Relaxed point defects in Sr2ZrO4 (Pbam)

Each is one defect in a periodic cell, named by the atoms that it adds and removes. Nearby atoms may have rearranged, and its site needn't be the most stable one. Unless it was free, the lattice is the bulk crystal's, which may come from another functional.

Sr in place of one O atom (O47Sr25Zr12, charge +1, atomic moments summing to 0.5 μB), loosely relaxed in r2SCAN:
84
Lattice="6.0523 0 10.1419 -6.0523 0 10.1419 6.0523 -10.2508 0" pbc="T T T"
O 5.301 -8.471 1.689
Zr 2.963 -5.097 1.713
O 0.768 -2.037 1.778
Zr -0.163 -0.26 1.97
Sr 3.416 -8.417 3.416
O 4.324 -5.628 3.353
O 1.708 -4.722 3.422
Sr 2.631 -1.793 3.392
O 7.271 -9.813 3.564
O -1.402 -0.535 3.577
O 3.817 -3.276 5.034
O 5.195 -8.37 5.13
O 2.224 -7.073 5.114
Zr 3.017 -5.169 5.062
O 0.765 -1.948 5.104
Zr -0.015 -0.02 5.194
Sr 6.452 -6.992 6.74
Sr 5.668 -3.393 6.667
Sr 2.597 -1.91 6.721
O 7.381 -9.788 6.78
Sr 3.373 -8.495 6.841
Sr 0.384 -7.053 6.755
O 4.321 -5.627 6.786
O 1.748 -4.665 6.784
Sr -0.413 -3.313 6.791
O -1.282 -0.478 6.871
O 5.34 -8.314 8.438
O 8.303 -7.035 8.434
Zr 3.093 -5.079 8.414
O -2.256 -3.209 8.433
O 3.895 -3.203 8.406
O 0.849 -1.894 8.443
Zr 6.133 -10.233 8.468
O 2.098 -6.952 8.6
O 7.449 -9.768 10.141
Sr 0.952 -8.57 10.138
Sr 9.542 -8.371 10.141
Sr 3.751 -8.245 10.142
Sr 6.566 -6.922 10.141
O -1.886 -5.557 10.14
O 4.343 -5.615 10.141
O 7.719 -4.666 10.142
O 1.873 -4.342 10.142
Sr 5.669 -3.314 10.141
Sr -0.502 -2.953 10.141
Sr 2.676 -1.861 10.142
Sr -3.473 -1.833 10.142
O -1.169 -0.513 10.142
O 5.027 -0.509 10.141
Sr 0.327 -5.991 10.153
O 2.101 -6.954 11.685
Zr 6.133 -10.233 11.814
O 5.341 -8.314 11.845
O 8.303 -7.035 11.848
O -2.255 -3.21 11.85
O 0.85 -1.893 11.84
Zr 3.096 -5.08 11.87
O 3.895 -3.203 11.877
Sr 3.374 -8.496 13.442
O -1.282 -0.477 13.414
O 7.381 -9.787 13.503
Sr 0.386 -7.056 13.531
Sr 6.453 -6.992 13.543
O 4.323 -5.627 13.497
O 1.749 -4.666 13.499
Sr -0.413 -3.313 13.492
Sr 5.669 -3.392 13.616
Sr 2.599 -1.909 13.561
Zr -0.014 -0.019 15.088
O 5.196 -8.37 15.154
O 2.225 -7.073 15.169
Zr 3.017 -5.168 15.221
O 3.817 -3.276 15.248
O 0.766 -1.948 15.179
O 7.271 -9.814 16.721
O -1.402 -0.537 16.707
Sr 3.416 -8.418 16.866
O 4.323 -5.627 16.928
O 1.708 -4.721 16.862
Sr 2.63 -1.793 16.891
Zr -0.164 -0.261 18.311
O 0.768 -2.038 18.505
O 5.299 -8.474 18.591
Zr 2.964 -5.097 18.57

Sr in place of one O atom (O47Sr25Zr12, charge -1, atomic moments summing to 0.5 μB), loosely relaxed in r2SCAN:
84
Lattice="6.0523 0 10.1419 -6.0523 0 10.1419 6.0523 -10.2508 0" pbc="T T T"
Zr 6.038 -10.233 1.69
O 5.298 -8.305 1.689
Zr 3.031 -5.08 1.69
O 0.739 -1.911 1.69
O 4.37 -5.541 3.326
O 7.346 -9.772 3.382
Sr 3.449 -8.406 3.358
O 1.776 -4.6 3.386
Sr 2.555 -1.799 3.375
O -1.325 -0.444 3.366
O 2.268 -7.039 5.039
Zr 3.054 -5.122 5.018
Zr 6.036 -10.237 5.083
O 5.255 -8.325 5.071
O 3.768 -3.154 5.1
O 0.771 -1.889 5.084
O 1.71 -4.668 6.589
Sr 3.427 -8.403 6.731
Sr 0.391 -6.926 6.721
O 4.334 -5.569 6.651
Sr 5.67 -3.317 6.731
Sr 2.629 -1.781 6.74
O 7.35 -9.738 6.752
Sr 6.443 -6.926 6.801
Sr -0.382 -3.317 6.79
O -1.316 -0.436 6.78
Zr 2.941 -5.099 8.319
Zr 6.055 -10.205 8.419
O 5.249 -8.324 8.447
O 2.236 -7.062 8.379
O -2.283 -3.154 8.422
O 3.816 -3.204 8.408
O 0.817 -1.83 8.423
O 8.321 -7.039 8.483
O 1.347 -4.62 9.509
O 4.394 -5.642 9.806
Sr -0.582 -3.091 10.019
Sr 2.672 -1.753 10.045
O 1.294 -9.773 10.136
Sr 3.396 -8.446 10.071
Sr 0.414 -6.989 10.057
Sr 6.526 -6.959 10.141
O 7.829 -4.599 10.138
Sr 5.675 -3.318 10.084
Sr -3.497 -1.799 10.148
O 7.341 -9.749 10.202
Sr 9.501 -8.407 10.163
O -1.682 -5.54 10.195
O -1.303 -0.459 10.16
O 4.727 -0.444 10.155
Zr 6.022 -10.125 11.832
O 5.135 -8.241 11.832
O 8.341 -7.017 11.832
O 2.342 -6.924 11.831
Zr 4.011 -5.555 11.831
Sr 1.453 -4.467 11.833
O 3.797 -3.507 11.832
O -2.268 -3.143 11.833
O 7.34 -9.747 13.463
Sr 6.525 -6.959 13.523
O -1.303 -0.461 13.507
Sr 3.396 -8.446 13.593
Sr 0.414 -6.99 13.607
Sr 5.675 -3.318 13.579
Sr -0.583 -3.091 13.645
Sr 2.672 -1.752 13.619
O 4.391 -5.642 13.856
O 1.344 -4.62 14.157
Zr 6.053 -10.204 15.243
O 5.249 -8.324 15.216
O 0.817 -1.829 15.24
O 2.235 -7.062 15.284
Zr 2.941 -5.1 15.345
O 3.815 -3.204 15.255
O 7.349 -9.738 16.909
Sr 3.426 -8.403 16.933
Sr 2.629 -1.782 16.924
O -1.315 -0.436 16.884
O 4.334 -5.569 17.011
O 1.709 -4.667 17.077
Zr 6.036 -10.237 18.58
O 5.255 -8.325 18.592
Zr 3.054 -5.122 18.646
O 0.771 -1.888 18.58

Sr in place of one Zr atom (O48Sr25Zr11, charge -1, atomic moments summing to 0.8 μB), loosely relaxed in r2SCAN:
84
Lattice="6.0523 0 10.1419 -6.0523 0 10.1419 6.0523 -10.2508 0" pbc="T T T"
Sr 6.053 -10.249 1.69
O 5.136 -8.111 1.69
Zr 3.026 -5.124 1.69
O 0.917 -2.138 1.69
Sr 3.408 -8.436 3.444
O 4.333 -5.567 3.386
O 1.719 -4.679 3.387
Sr 2.643 -1.81 3.445
O 7.485 -9.788 3.679
O -1.433 -0.459 3.681
O 5.262 -8.31 5.117
O 2.229 -7.028 5.074
Zr 3.026 -5.125 5.075
O 3.823 -3.221 5.075
O 0.791 -1.94 5.118
Zr 0.002 0.001 5.105
Sr 0.402 -6.969 6.737
Sr 5.652 -3.279 6.737
Sr 3.424 -8.435 6.781
Sr 6.453 -6.969 6.785
O 4.33 -5.583 6.759
O 1.722 -4.664 6.76
Sr -0.402 -3.279 6.785
Sr 2.627 -1.811 6.781
O 7.363 -9.783 6.874
O -1.311 -0.464 6.876
O 2.231 -7.018 8.43
O 8.282 -7.027 8.447
Zr 3.026 -5.125 8.437
O -2.229 -3.22 8.449
O 3.821 -3.231 8.429
O 5.254 -8.328 8.474
O 0.798 -1.922 8.475
Zr 0.001 0.001 8.473
O 1.433 -9.789 9.84
O 4.619 -0.459 9.843
Sr 3.439 -8.396 10.13
Sr 9.462 -8.437 10.078
Sr 0.409 -6.934 10.088
O -1.72 -5.568 10.135
O 4.324 -5.594 10.144
O 1.728 -4.654 10.145
O 7.772 -4.68 10.137
Sr 5.642 -3.315 10.087
Sr 2.614 -1.852 10.13
Sr -3.409 -1.811 10.078
O 7.352 -9.776 10.174
Sr 6.464 -6.978 10.151
Sr -0.411 -3.27 10.151
O -1.3 -0.471 10.174
Zr 6.052 -10.249 11.832
O 5.253 -8.331 11.832
O 2.199 -7.034 11.832
O 8.29 -7.035 11.832
Zr 3.027 -5.123 11.832
O -2.239 -3.213 11.833
O 3.854 -3.213 11.832
O 0.799 -1.915 11.832
O 7.352 -9.777 13.49
Sr 3.439 -8.397 13.534
Sr 6.464 -6.978 13.513
O 4.324 -5.594 13.519
O 1.729 -4.655 13.52
Sr -0.41 -3.27 13.513
Sr 2.614 -1.853 13.534
O -1.299 -0.472 13.491
Sr 0.409 -6.933 13.576
Sr 5.641 -3.315 13.577
Zr 6.05 -10.248 15.191
O 5.254 -8.326 15.189
O 2.231 -7.017 15.234
Zr 3.027 -5.123 15.227
O 3.822 -3.23 15.235
O 0.798 -1.919 15.19
O 7.363 -9.784 16.789
O -1.311 -0.465 16.79
Sr 3.425 -8.437 16.882
O 4.33 -5.584 16.904
O 1.722 -4.665 16.905
Sr 2.628 -1.814 16.883
O 5.261 -8.308 18.546
O 0.791 -1.938 18.547
Zr 6.051 -10.248 18.559
Zr 3.026 -5.123 18.589

Zr in place of one O atom (O47Sr24Zr13, charge +2), loosely relaxed in r2SCAN:
84
Lattice="6.0523 0 10.1419 -6.0523 0 10.1419 6.0523 -10.2508 0" pbc="T T T"
O 5.446 -8.288 1.48
Zr 2.866 -5.07 1.689
O 0.838 -1.938 1.702
Zr -0.041 -0.138 1.799
O 4.364 -5.672 3.287
Sr 3.438 -8.373 3.37
O 1.715 -4.697 3.398
Sr 2.639 -1.822 3.392
O -1.366 -0.425 3.414
O 7.297 -9.785 3.534
O 5.186 -8.4 5.139
O 2.227 -7.082 5.094
Zr 3.064 -5.2 5.094
O 3.823 -3.284 5.055
O 0.766 -1.961 5.063
Zr -0.047 -0.064 5.141
O 7.365 -9.801 6.74
Sr 5.653 -3.383 6.725
Sr -0.411 -3.324 6.749
Sr 2.617 -1.887 6.715
Sr 3.365 -8.497 6.822
Sr 6.431 -6.982 6.769
Sr 0.364 -6.941 6.778
O 4.287 -5.645 6.78
O 1.723 -4.721 6.768
O -1.287 -0.515 6.831
Zr 6.142 -10.236 8.429
O 5.31 -8.349 8.435
O 8.281 -7.042 8.423
O 3.841 -3.26 8.426
O -2.265 -3.216 8.411
O 0.863 -1.899 8.404
Zr 2.963 -5.098 8.483
O 2.098 -7.103 8.613
Zr 0.818 -8.094 9.95
Sr -0.466 -3.001 10.041
O 7.433 -9.794 10.13
Sr 9.505 -8.332 10.128
Sr 6.503 -6.938 10.123
O -1.857 -5.596 10.088
O 4.317 -5.643 10.117
O 7.71 -4.662 10.137
O 1.767 -4.49 10.138
Sr 5.659 -3.294 10.123
Sr 2.667 -1.874 10.134
Sr -3.411 -1.797 10.131
O -1.196 -0.513 10.127
O 4.925 -0.509 10.132
Sr 3.688 -8.438 10.161
Sr 0.031 -5.67 11.403
O 2.105 -7.047 11.608
O 5.336 -8.345 11.835
O 8.274 -7.027 11.825
Zr 3.145 -5.167 11.825
O 3.873 -3.259 11.84
O -2.208 -3.244 11.813
O 0.84 -1.921 11.825
Zr 0.097 -0.004 11.812
Sr 3.447 -8.512 13.446
O 1.67 -4.803 13.418
O 7.39 -9.787 13.507
Sr 6.46 -7.001 13.547
O 4.321 -5.656 13.479
Sr 5.668 -3.363 13.54
Sr -0.418 -3.24 13.542
Sr 2.636 -1.86 13.515
O -1.264 -0.497 13.453
Sr 0.512 -7.311 13.683
Zr 0.016 -0.01 15.131
O 5.236 -8.37 15.194
O 2.284 -7.107 15.215
Zr 2.987 -5.167 15.2
O 3.818 -3.28 15.171
O 0.781 -1.945 15.188
O 7.321 -9.875 16.785
O 1.699 -4.705 16.831
O -1.368 -0.476 16.816
Sr 3.427 -8.434 16.887
O 4.293 -5.61 16.878
Sr 2.632 -1.856 16.852
Zr -0.062 -0.197 18.395
Zr 3.019 -5.129 18.559
O 0.836 -1.971 18.564
O 5.371 -8.372 18.703

Zr in place of one O atom (O47Sr24Zr13, charge +4), loosely relaxed in r2SCAN:
84
Lattice="6.0523 0 10.1419 -6.0523 0 10.1419 6.0523 -10.2508 0" pbc="T T T"
O 5.516 -8.293 1.449
Zr 2.853 -5.088 1.696
O 0.833 -1.916 1.674
Zr -0.12 -0.176 1.824
O 4.354 -5.687 3.297
O -1.385 -0.463 3.342
O 7.283 -9.802 3.373
Sr 3.417 -8.365 3.37
O 1.716 -4.691 3.392
Sr 2.632 -1.858 3.386
O 0.775 -1.95 5.033
O 5.195 -8.425 5.099
O 2.226 -7.09 5.086
Zr 3.061 -5.206 5.101
O 3.823 -3.294 5.065
Zr -0.019 -0.066 5.171
O 7.373 -9.799 6.701
Sr 5.664 -3.401 6.733
Sr -0.408 -3.325 6.734
Sr 2.622 -1.906 6.706
Sr 3.389 -8.475 6.794
Sr 0.375 -6.951 6.764
Sr 6.438 -6.977 6.755
O 4.279 -5.664 6.787
O 1.718 -4.725 6.774
O -1.278 -0.504 6.789
Zr 6.158 -10.221 8.428
O 5.321 -8.344 8.407
O 8.287 -7.055 8.426
O 3.842 -3.276 8.429
O -2.256 -3.229 8.41
O 0.873 -1.875 8.386
Zr 2.963 -5.094 8.469
O 2.093 -7.146 8.609
Zr 0.793 -7.923 10.015
Sr -0.445 -2.968 9.999
O 7.42 -9.789 10.129
Sr 3.754 -8.389 10.134
Sr 9.506 -8.334 10.129
Sr 6.514 -6.935 10.118
O 4.291 -5.676 10.119
O -1.838 -5.648 10.096
O 7.73 -4.653 10.134
O 1.759 -4.504 10.143
Sr 5.656 -3.319 10.116
Sr -3.398 -1.879 10.123
Sr 2.668 -1.869 10.133
O -1.218 -0.486 10.115
O 4.868 -0.513 10.135
Sr -0.026 -5.468 11.526
O 2.016 -7.102 11.563
O 8.268 -7.039 11.824
Zr 3.135 -5.138 11.819
O -2.159 -3.285 11.803
O 3.882 -3.276 11.833
O 0.827 -1.921 11.821
Zr 0.102 0 11.816
O 5.33 -8.352 11.858
O 1.663 -4.792 13.394
O 7.393 -9.798 13.529
Sr 3.48 -8.495 13.49
O 4.295 -5.678 13.457
Sr 5.665 -3.381 13.545
Sr 2.621 -1.896 13.518
O -1.263 -0.495 13.491
Sr 6.453 -6.988 13.552
Sr -0.43 -3.164 13.589
Sr 0.517 -7.307 13.669
Zr 6.096 -10.239 15.135
O 5.236 -8.374 15.213
O 2.283 -7.117 15.208
Zr 2.994 -5.172 15.217
O 3.821 -3.291 15.168
O 0.795 -1.913 15.23
O 1.708 -4.717 16.837
O 7.299 -9.852 16.893
Sr 3.425 -8.416 16.9
O 4.297 -5.629 16.868
Sr 2.642 -1.869 16.865
O -1.376 -0.483 16.878
Zr -0.114 -0.207 18.405
Zr 3.045 -5.153 18.562
O 0.824 -1.947 18.587
O 5.455 -8.37 18.739

Zr in place of one O atom (O47Sr24Zr13, charge +6), loosely relaxed in r2SCAN:
84
Lattice="6.0523 0 10.1419 -6.0523 0 10.1419 6.0523 -10.2508 0" pbc="T T T"
O 5.36 -8.443 1.467
O 0.731 -1.931 1.625
Zr 2.844 -5.131 1.729
Zr 0.108 -0.09 2.014
O 4.335 -5.703 3.304
O -1.309 -0.494 3.346
O 7.399 -9.798 3.409
Sr 3.395 -8.414 3.368
O 1.703 -4.678 3.38
Sr 2.64 -1.955 3.391
O 0.777 -1.949 5.033
O 5.192 -8.453 5.087
O 2.194 -7.094 5.073
Zr 3.034 -5.223 5.108
O 3.801 -3.31 5.087
Zr -0.062 -0.096 5.255
O 7.349 -9.814 6.737
Sr 0.331 -6.942 6.728
Sr -0.405 -3.367 6.725
Sr 5.631 -3.397 6.749
Sr 2.625 -1.899 6.72
Sr 3.419 -8.416 6.778
Sr 6.423 -6.985 6.764
O 4.228 -5.714 6.808
O 1.694 -4.757 6.768
O -1.306 -0.519 6.805
Zr 6.136 -10.24 8.449
O 5.279 -8.371 8.44
O 8.225 -7.071 8.415
O -2.318 -3.261 8.4
O 0.822 -1.907 8.363
Zr 2.918 -5.125 8.465
O 3.811 -3.309 8.46
O 1.944 -7.17 8.638
Zr 0.633 -7.918 10.031
Sr -0.568 -2.95 9.96
O 7.43 -9.872 10.131
O 1.263 -9.783 10.094
Sr 3.647 -8.475 10.132
Sr 9.37 -8.264 10.135
Sr 6.432 -6.953 10.128
O -1.764 -5.783 10.053
O 4.223 -5.738 10.124
O 7.762 -4.698 10.138
O 1.714 -4.497 10.122
Sr 5.653 -3.488 10.107
Sr 2.509 -2.047 10.127
Sr -3.494 -1.894 10.117
O -1.259 -0.511 10.106
O 1.836 -7.077 11.544
Sr -0.045 -5.315 11.562
O 5.278 -8.393 11.828
O 8.215 -7.059 11.842
Zr 3.103 -5.168 11.827
O -2.175 -3.333 11.796
O 3.854 -3.305 11.793
O 0.754 -1.979 11.823
Zr 0.066 -0.031 11.778
O 4.256 -5.724 13.434
O 1.645 -4.788 13.405
O 7.372 -9.835 13.47
Sr 3.489 -8.448 13.514
Sr 6.433 -7 13.539
Sr 5.635 -3.362 13.53
Sr 2.616 -1.905 13.498
O -1.29 -0.527 13.484
Sr -0.444 -3.177 13.627
Sr 0.443 -7.219 13.696
Zr 0.005 -0.029 15.021
O 5.241 -8.41 15.216
O 2.241 -7.12 15.205
Zr 2.964 -5.185 15.223
O 3.812 -3.308 15.152
O 0.794 -1.916 15.232
O 7.418 -9.849 16.82
O 1.695 -4.716 16.843
Sr 2.655 -1.942 16.839
Sr 3.4 -8.448 16.887
O 4.273 -5.655 16.86
O -1.307 -0.507 16.861
Zr 0.105 -0.124 18.194
Zr 3.033 -5.192 18.555
O 0.705 -1.952 18.63
O 5.31 -8.509 18.745

Zr in place of one O atom (O47Sr24Zr13, charge -2), loosely relaxed in r2SCAN:
84
Lattice="6.0523 0 10.1419 -6.0523 0 10.1419 6.0523 -10.2508 0" pbc="T T T"
Zr 6.039 -10.228 1.69
O 5.254 -8.327 1.69
Zr 3.24 -5.161 1.689
O 0.748 -1.889 1.69
O 7.339 -9.776 3.391
Sr 3.447 -8.399 3.395
Sr 2.561 -1.833 3.382
O -1.328 -0.446 3.365
O 4.257 -5.692 3.535
O 1.782 -4.575 3.472
Zr 6.026 -10.237 5.071
O 5.23 -8.342 5.084
O 2.215 -7.045 5.126
Zr 2.978 -5.093 5.055
O 3.78 -3.157 5.118
O 0.779 -1.882 5.087
O 4.324 -5.554 6.734
O 1.673 -4.652 6.734
Sr 5.641 -3.275 6.747
O 7.333 -9.752 6.767
Sr 3.399 -8.401 6.757
Sr 0.355 -6.932 6.753
Sr 6.407 -6.931 6.767
Sr -0.411 -3.276 6.777
Sr 2.609 -1.794 6.76
O -1.323 -0.452 6.785
Zr 3.009 -5.108 8.346
Zr 6.033 -10.22 8.432
O 2.186 -7.021 8.429
O 8.265 -7.044 8.395
O -2.273 -3.157 8.405
O 3.826 -3.19 8.436
O 5.218 -8.342 8.459
O 0.802 -1.845 8.459
O 4.464 -5.694 9.798
O 1.544 -4.52 9.789
O -1.796 -5.694 9.985
O 1.286 -9.776 10.129
Sr 3.349 -8.422 10.07
Sr 9.499 -8.397 10.125
Sr 0.343 -6.881 10.138
Sr 6.589 -6.945 10.123
O 7.834 -4.575 10.052
Sr 5.69 -3.345 10.132
Sr -0.554 -3.207 10.105
Sr -3.492 -1.833 10.141
Sr 2.651 -1.788 10.08
O 7.313 -9.737 10.214
O -1.329 -0.428 10.19
O 4.726 -0.446 10.159
Zr 5.98 -10.093 11.832
O 5.107 -8.154 11.833
O 8.392 -7.04 11.832
O 2.301 -6.785 11.83
Zr 4.184 -5.697 11.838
Zr 1.79 -4.511 11.825
O 3.796 -3.528 11.836
O -2.34 -3.164 11.833
O 7.312 -9.737 13.448
Sr 0.345 -6.879 13.522
Sr 6.592 -6.948 13.541
Sr 5.692 -3.342 13.535
O -1.329 -0.429 13.476
Sr 3.349 -8.426 13.594
Sr -0.55 -3.214 13.56
Sr 2.65 -1.795 13.581
O 4.47 -5.69 13.871
O 1.552 -4.518 13.869
Zr 6.032 -10.221 15.231
O 5.218 -8.343 15.204
O 2.186 -7.019 15.232
O 3.826 -3.189 15.231
O 0.802 -1.846 15.205
Zr 3.008 -5.105 15.318
O 7.334 -9.753 16.895
Sr 3.399 -8.402 16.906
O 4.323 -5.554 16.931
O 1.672 -4.651 16.93
Sr 2.61 -1.794 16.904
O -1.323 -0.454 16.879
Zr 6.026 -10.236 18.59
O 5.229 -8.342 18.578
Zr 2.977 -5.093 18.609
O 0.778 -1.882 18.578

Zr in place of one O atom (O47Sr24Zr13, charge -4), loosely relaxed in r2SCAN:
84
Lattice="6.0523 0 10.1419 -6.0523 0 10.1419 6.0523 -10.2508 0" pbc="T T T"
O 5.494 -8.324 1.565
Zr 3.05 -5.126 1.705
O 0.801 -1.975 1.777
Zr 0.081 -0.064 1.922
Sr 3.462 -8.393 3.388
O 4.276 -5.705 3.444
O 1.699 -4.71 3.394
Sr 2.681 -1.78 3.438
O -1.368 -0.436 3.587
O 7.385 -9.774 3.689
O 3.812 -3.312 5.029
O 5.2 -8.332 5.125
O 2.183 -7.101 5.096
Zr 2.987 -5.191 5.084
O 0.779 -1.942 5.13
Zr -0.053 -0.013 5.176
Sr 5.676 -3.498 6.615
O 4.305 -5.688 6.733
O 7.256 -9.709 6.808
Sr 0.331 -7.006 6.76
Sr 6.463 -7.038 6.772
O 1.707 -4.714 6.773
Sr -0.422 -3.281 6.843
Sr 2.62 -1.897 6.779
Sr 3.353 -8.509 6.874
O -1.315 -0.502 6.871
O 8.306 -7.059 8.438
O 3.941 -3.304 8.391
Zr 6.07 -10.232 8.494
O 5.27 -8.312 8.49
Zr 3.056 -5.153 8.483
O -2.285 -3.193 8.486
O 0.819 -1.888 8.468
O 2.035 -7.113 8.627
Zr 0.772 -8.883 9.572
O 1.824 -4.368 9.94
O 7.376 -9.692 10.144
Sr 9.596 -8.441 10.07
O -1.823 -5.577 10.105
O 4.324 -5.631 10.115
Sr 2.691 -1.806 10.078
Sr -3.474 -1.719 10.131
Sr 6.559 -6.992 10.15
O 7.734 -4.719 10.183
Sr 5.678 -3.402 10.18
Sr -0.431 -3.123 10.189
O -1.166 -0.573 10.185
O 5.293 -0.311 10.162
Sr 3.586 -8.237 10.262
Sr 0.368 -6.272 10.441
Zr 6.129 -10.24 11.813
O 8.344 -7.053 11.83
O 0.916 -1.887 11.828
O 5.354 -8.301 11.857
O 2.322 -6.887 11.932
Zr 2.881 -4.963 11.909
O -2.291 -3.197 11.854
O 3.855 -3.119 11.855
O -1.267 -0.478 13.344
O 7.432 -9.771 13.447
Sr 3.406 -8.48 13.465
Sr 6.451 -6.937 13.514
Sr -0.367 -3.334 13.451
Sr 0.435 -6.929 13.567
O 4.368 -5.507 13.594
Sr 5.656 -3.312 13.598
Sr 2.639 -1.807 13.591
O 1.768 -4.51 13.786
Zr 6.057 -10.229 15.096
O 5.231 -8.292 15.117
O 2.247 -7.037 15.206
Zr 3.095 -5.134 15.237
O 0.786 -1.935 15.179
O 3.855 -3.191 15.313
O -1.566 -0.531 16.282
O 7.261 -9.804 16.691
Sr 3.357 -8.553 16.815
O 1.714 -4.743 16.928
O 4.369 -5.558 16.997
Sr 2.56 -1.754 16.959
Zr -0.463 -0.46 18.237
O 5.181 -8.558 18.366
O 0.663 -2.171 18.487
Zr 2.989 -5.116 18.591

Zr in place of one O atom (O47Sr24Zr13, charge +3, atomic moments summing to 0.6 μB), loosely relaxed in r2SCAN:
84
Lattice="6.0523 0 10.1419 -6.0523 0 10.1419 6.0523 -10.2508 0" pbc="T T T"
O 5.472 -8.286 1.466
Zr 2.863 -5.074 1.687
O 0.836 -1.924 1.69
Zr -0.075 -0.151 1.815
O 4.366 -5.675 3.293
Sr 3.431 -8.368 3.368
O 1.719 -4.692 3.395
Sr 2.64 -1.84 3.391
O -1.368 -0.441 3.369
O 7.291 -9.79 3.457
O 0.769 -1.954 5.049
O 5.19 -8.411 5.121
O 2.229 -7.085 5.09
Zr 3.067 -5.203 5.091
O 3.823 -3.287 5.059
Zr -0.027 -0.061 5.153
O 7.365 -9.801 6.722
Sr 5.654 -3.392 6.728
Sr -0.412 -3.325 6.745
Sr 2.618 -1.899 6.714
Sr 3.378 -8.487 6.807
Sr 6.434 -6.978 6.765
Sr 0.368 -6.942 6.772
O 4.281 -5.655 6.785
O 1.723 -4.721 6.771
O -1.282 -0.509 6.805
Zr 6.144 -10.233 8.429
O 5.313 -8.347 8.425
O 8.284 -7.046 8.424
O 3.839 -3.268 8.429
O -2.265 -3.216 8.411
O 0.863 -1.889 8.398
Zr 2.961 -5.096 8.476
O 2.099 -7.126 8.609
Zr 0.805 -8.03 9.97
Sr -0.46 -2.994 10.025
O 7.424 -9.794 10.13
Sr 9.502 -8.336 10.128
Sr 6.514 -6.934 10.123
O 4.307 -5.661 10.118
O -1.848 -5.611 10.089
O 7.718 -4.655 10.139
O 1.763 -4.498 10.143
Sr 5.655 -3.307 10.122
Sr 2.666 -1.873 10.134
Sr -3.409 -1.834 10.125
O -1.212 -0.497 10.125
O 4.899 -0.51 10.136
Sr 3.722 -8.412 10.154
Sr 0.011 -5.603 11.452
O 2.074 -7.072 11.593
O 5.336 -8.346 11.847
O 8.277 -7.031 11.826
Zr 3.143 -5.161 11.82
O -2.19 -3.255 11.809
O 3.874 -3.27 11.837
O 0.832 -1.92 11.824
Zr 0.097 -0.003 11.813
O 1.668 -4.799 13.413
O 7.392 -9.795 13.519
Sr 3.47 -8.496 13.474
Sr 6.462 -6.992 13.548
O 4.31 -5.669 13.468
Sr 5.667 -3.372 13.54
Sr 2.628 -1.877 13.515
O -1.267 -0.489 13.474
Sr -0.422 -3.216 13.559
Sr 0.516 -7.307 13.68
Zr 0.031 -0.003 15.132
O 5.24 -8.372 15.204
O 2.286 -7.112 15.215
Zr 2.986 -5.167 15.203
O 3.819 -3.283 15.169
O 0.786 -1.933 15.205
O 7.307 -9.864 16.842
O 1.703 -4.707 16.831
O -1.373 -0.48 16.848
Sr 3.429 -8.426 16.895
O 4.295 -5.615 16.876
Sr 2.634 -1.861 16.857
Zr -0.09 -0.206 18.396
Zr 3.032 -5.138 18.556
O 0.824 -1.963 18.573
O 5.397 -8.372 18.714

Zr in place of one O atom (O47Sr24Zr13, charge +1, atomic moments summing to 0.7 μB), loosely relaxed in r2SCAN:
84
Lattice="6.0523 0 10.1419 -6.0523 0 10.1419 6.0523 -10.2508 0" pbc="T T T"
O 5.428 -8.28 1.52
Zr 2.862 -5.06 1.682
O 0.832 -1.949 1.688
Zr -0.053 -0.134 1.718
O 4.369 -5.657 3.288
Sr 3.448 -8.384 3.37
O 1.709 -4.698 3.393
Sr 2.626 -1.805 3.384
O -1.372 -0.424 3.426
O 7.306 -9.783 3.552
O 3.818 -3.275 5.048
O 5.189 -8.396 5.144
O 2.236 -7.077 5.093
Zr 3.072 -5.197 5.087
O 0.766 -1.966 5.062
Zr -0.053 -0.067 5.111
O 7.373 -9.809 6.744
Sr 5.644 -3.35 6.734
Sr -0.417 -3.315 6.746
Sr 2.62 -1.876 6.716
Sr 3.358 -8.511 6.831
Sr 6.439 -6.982 6.761
Sr 0.367 -6.944 6.783
O 4.3 -5.63 6.769
O 1.722 -4.716 6.759
O -1.285 -0.522 6.83
Zr 6.144 -10.241 8.42
O 5.334 -8.345 8.417
O 8.29 -7.039 8.421
O 3.828 -3.264 8.423
O -2.269 -3.207 8.411
O 0.852 -1.912 8.401
Zr 2.957 -5.11 8.471
O 2.124 -7.083 8.575
Zr 0.848 -8.145 9.958
Sr -0.477 -3.012 10.05
O 7.436 -9.791 10.13
Sr 9.523 -8.35 10.12
Sr 6.524 -6.952 10.124
O -1.857 -5.563 10.082
O 4.322 -5.645 10.12
O 7.698 -4.675 10.137
O 1.759 -4.513 10.145
Sr 5.645 -3.29 10.122
Sr 2.645 -1.893 10.134
Sr -3.404 -1.749 10.129
O -1.18 -0.509 10.129
Sr 3.724 -8.381 10.151
O 4.798 -0.588 10.15
Sr 0.031 -5.739 11.375
O 2.135 -7.061 11.646
O 8.291 -7.026 11.823
Zr 3.141 -5.172 11.827
O 3.858 -3.266 11.848
O -2.218 -3.233 11.816
O 0.831 -1.929 11.833
Zr 0.099 -0.003 11.823
O 5.357 -8.339 11.852
Sr 3.449 -8.519 13.443
O 1.666 -4.814 13.426
O -1.27 -0.497 13.448
O 7.392 -9.79 13.509
O 4.328 -5.648 13.486
Sr -0.419 -3.251 13.539
Sr 5.662 -3.347 13.533
Sr 2.632 -1.844 13.516
Sr 6.471 -7.007 13.555
Sr 0.525 -7.32 13.69
O 5.237 -8.364 15.19
O 2.296 -7.102 15.224
Zr 2.989 -5.161 15.196
O 3.811 -3.27 15.171
O 0.78 -1.954 15.184
Zr -0.002 -0.018 15.167
O 7.325 -9.874 16.765
O 1.692 -4.7 16.83
O -1.368 -0.473 16.811
Sr 3.442 -8.449 16.892
O 4.298 -5.591 16.879
Sr 2.62 -1.843 16.86
Zr -0.039 -0.172 18.476
Zr 3.016 -5.121 18.551
O 0.835 -1.982 18.584
O 5.359 -8.352 18.668
